Relaxed surfaces of ZnGaSAs (R3m)

Miller indices refer to the conventional cell with roughly a = 3.9 Å, c = 38.2 Å. A slab's termination, or an adsorbate's site, needn't be the most stable one. Unless it was free, the lattice is the bulk crystal's, which may come from another functional.

A (11-20) slab (12 As, 12 Ga, 12 S and 12 Zn atoms), relaxed in r2SCAN+rVV10:
48
Lattice="6.7696 0 0 2.2565 12.7187 0 0 0 23.7111" pbc="T T F"
As 6.886 6.96 6.589
As 2.355 10.273 6.613
S 2.206 0.839 7.012
S 4.495 3.914 7.002
Ga 7.053 9.327 7.307
Ga 4.801 6.137 7.373
Zn 2.461 12.502 7.495
Zn 2.488 2.964 7.554
Ga 7.782 6.298 8.769
Ga 3.28 9.584 8.766
Zn 3.334 0.064 8.892
Zn 5.592 3.139 8.913
As 3.286 7.109 8.925
As 5.576 10.357 8.891
S 5.572 0.855 9.011
S 1.037 3.959 9.027
As 6.703 7.078 10.812
As 2.212 10.36 10.825
Zn 6.721 0.063 10.945
S 2.2 0.864 10.873
S 4.431 3.936 10.865
Ga 4.427 6.286 10.916
Ga 6.703 9.554 10.899
Zn 2.188 3.155 10.957
Zn 3.336 0.063 12.766
S 5.585 0.864 12.838
Zn 5.573 3.155 12.754
S 1.046 3.936 12.847
Ga 7.812 6.286 12.795
Ga 3.318 9.554 12.812
As 3.318 7.078 12.899
As 5.597 10.36 12.887
S 2.187 0.855 14.7
S 4.422 3.959 14.684
Zn 6.719 0.064 14.819
Zn 2.207 3.139 14.798
As 6.671 7.109 14.786
As 2.192 10.357 14.82
Ga 4.397 6.298 14.942
Ga 6.665 9.584 14.945
Zn 5.872 2.964 16.157
Zn 5.846 12.502 16.216
Ga 1.416 6.137 16.338
Ga 3.668 9.327 16.404
S 5.591 0.839 16.699
S 1.11 3.914 16.709
As 3.501 6.96 17.122
As 5.74 10.273 17.098

A (1 0 -1 16) slab (12 As, 12 Ga, 12 S and 12 Zn atoms), relaxed in r2SCAN+rVV10 with the first 16 atoms held:
48
Lattice="3.9084 0 0 0 22.0828 0 0 0 23.8294" pbc="T T F"
As 1.954 1.394 10.899
Zn 0 5.555 10.869
S 1.954 6.932 10.874
Ga 0 22.08 10.922
Zn 0 11.015 10.955
S 1.954 12.379 10.978
Ga 0 16.497 11.011
As 1.954 17.885 10.999
As 0 4.161 12.848
Zn 1.954 8.322 12.818
S 0 9.699 12.823
Ga 1.954 2.764 12.872
Zn 1.954 13.782 12.904
S 0 15.146 12.928
As 0 20.652 12.949
Ga 1.954 19.264 12.96
As 1.954 17.998 6.741
As 1.954 12.393 6.827
S 1.954 1.595 6.923
S 1.954 7.047 6.975
Zn 0 0.53 7.425
Ga 0 16.833 7.428
Zn 0 5.968 7.503
Ga 0 11.229 7.529
Zn 1.954 2.839 8.887
S 0 4.212 8.928
Ga 1.954 19.289 8.878
As 0 20.698 8.909
Zn 1.954 8.182 8.963
Ga 1.954 13.623 8.972
S 0 9.592 9.077
As 0 15.036 9.061
S 1.954 12.355 14.679
As 1.954 6.959 14.805
S 1.954 17.807 14.849
Ga 0 5.535 14.904
Zn 0 10.939 14.879
Zn 0 16.453 14.928
As 1.954 1.381 14.961
Ga 0 22.07 14.953
Zn 1.954 14.031 16.205
Zn 1.954 19.596 16.291
Ga 1.954 8.752 16.408
Ga 1.954 3.225 16.531
S 0 15.09 16.758
S 0 20.62 16.826
As 0 4.427 17.15
As 0 9.95 17.087

A (1 0 -1 10) slab (20 As, 20 Ga, 20 S and 20 Zn atoms), relaxed in r2SCAN+rVV10 with the first 32 atoms held:
80
Lattice="7.8168 0 0 0 17.0019 0 0 0 25.7131" pbc="T T F"
Zn 1.954 14.783 10.725
Zn 5.863 14.783 10.725
Ga 0 6.152 10.84
Ga 3.908 6.152 10.84
S 0 16.122 11.045
S 3.908 16.122 11.045
As 1.954 7.507 11.147
As 5.863 7.507 11.147
Ga 0 11.607 12.034
Ga 3.908 11.607 12.034
Zn 1.954 3.076 12.061
Zn 5.863 3.076 12.061
As 1.954 12.972 12.332
As 5.863 12.972 12.332
S 0 4.398 12.396
S 3.908 4.398 12.396
Zn 0 0.028 13.257
Zn 3.908 0.028 13.257
Ga 1.954 8.399 13.372
Ga 5.863 8.399 13.372
S 1.954 1.366 13.577
S 5.863 1.366 13.577
As 0 9.753 13.679
As 3.908 9.753 13.679
Zn 0 5.322 14.593
Zn 3.908 5.322 14.593
Ga 1.954 13.853 14.566
Ga 5.863 13.853 14.566
S 1.954 6.644 14.928
S 5.863 6.644 14.928
As 0 15.218 14.864
As 3.908 15.218 14.864
As 1.954 8.554 7.028
As 5.863 8.567 7.017
S 3.913 0.219 7.336
S 7.812 0.219 7.336
Ga 1.954 3.28 7.532
Ga 3.922 7.249 7.493
Ga 7.803 7.249 7.493
Zn 1.954 16.134 7.589
Zn 5.863 16.126 7.613
S 1.954 13.987 8.424
S 5.863 13.978 8.428
As 0.214 5.105 8.581
As 3.694 5.105 8.581
Zn 0.003 12.768 8.698
Zn 3.905 12.768 8.698
Ga 5.863 4.223 8.752
Ga 1.954 9.282 9.379
Ga 5.863 9.288 9.38
Zn 0.063 0.917 9.581
Zn 3.846 0.917 9.581
As 0.001 10.673 9.776
As 3.908 10.673 9.776
S 1.954 2.215 9.892
S 5.863 2.203 9.878
Zn 1.954 2.228 15.769
Zn 5.863 2.071 15.858
S 3.915 3.506 16.02
S 7.81 3.506 16.02
Ga 0.001 10.58 15.986
Ga 3.907 10.58 15.986
As 1.954 11.994 16.2
As 5.863 11.993 16.202
As 1.954 0.132 16.987
Zn 1.954 7.644 17.209
Zn 5.863 7.647 17.209
Ga 4.068 16 17.315
Ga 7.658 16 17.315
S 0 8.876 17.473
S 3.908 8.876 17.473
As 5.863 0.563 17.712
Zn 0 4.93 17.829
Zn 3.909 4.93 17.829
Ga 5.863 13.328 18.205
Ga 1.954 13.373 18.172
S 1.954 5.775 18.585
S 5.863 5.777 18.58
As 3.912 14.337 19.144
As 7.813 14.337 19.144

A (11-23) slab (12 As, 12 Ga, 12 S and 12 Zn atoms), relaxed in r2SCAN+rVV10 with the first 18 atoms held:
48
Lattice="6.7696 0 0 -1.1283 12.868 0 0 0 25.1529" pbc="T T F"
As 0 6.357 10.457
Ga 0 8.807 10.833
As 2.257 9.621 10.958
Zn 2.257 12.014 11.326
S 4.513 12.794 11.446
Zn 5.641 2.185 11.793
S 1.128 2.942 11.909
Ga 1.128 5.26 12.265
As 3.385 6.06 12.388
Ga 3.385 8.51 12.765
As 5.641 9.324 12.89
Zn 5.641 11.717 13.257
S 1.128 12.497 13.377
Zn 2.257 1.888 13.724
S 4.513 2.646 13.841
Ga 4.513 4.963 14.197
As 0 5.763 14.32
Ga 0 8.213 14.696
As 2.524 10.195 6.722
S 5.697 0.494 7.599
Ga 0.428 9.947 7.551
S 1.179 3.489 8.048
Zn 2.588 12.301 7.957
As 3.56 6.558 8.119
Zn 5.927 2.535 8.47
Ga 1.462 5.636 8.724
Ga 3.204 8.898 8.806
As 5.472 9.917 9.076
Zn 5.61 12.351 9.433
S 2.24 0.21 9.548
Zn 2.257 2.499 9.887
S 4.476 3.294 10.048
Ga 4.437 5.674 10.239
As 2.272 9.049 14.838
Zn 2.266 11.447 15.239
S 4.497 12.238 15.22
S 1.093 2.473 15.634
Zn 5.68 1.621 15.709
Ga 3.834 7.864 16.234
As 3.397 5.461 16.311
Ga 1.018 4.81 16.379
Zn -0.835 10.959 16.526
Zn 2.49 1.276 16.984
As 5.925 8.617 16.986
S 1.132 11.937 17.183
S 4.516 2.029 17.657
Ga 5.027 4.265 17.701
As 0.258 4.972 18.588
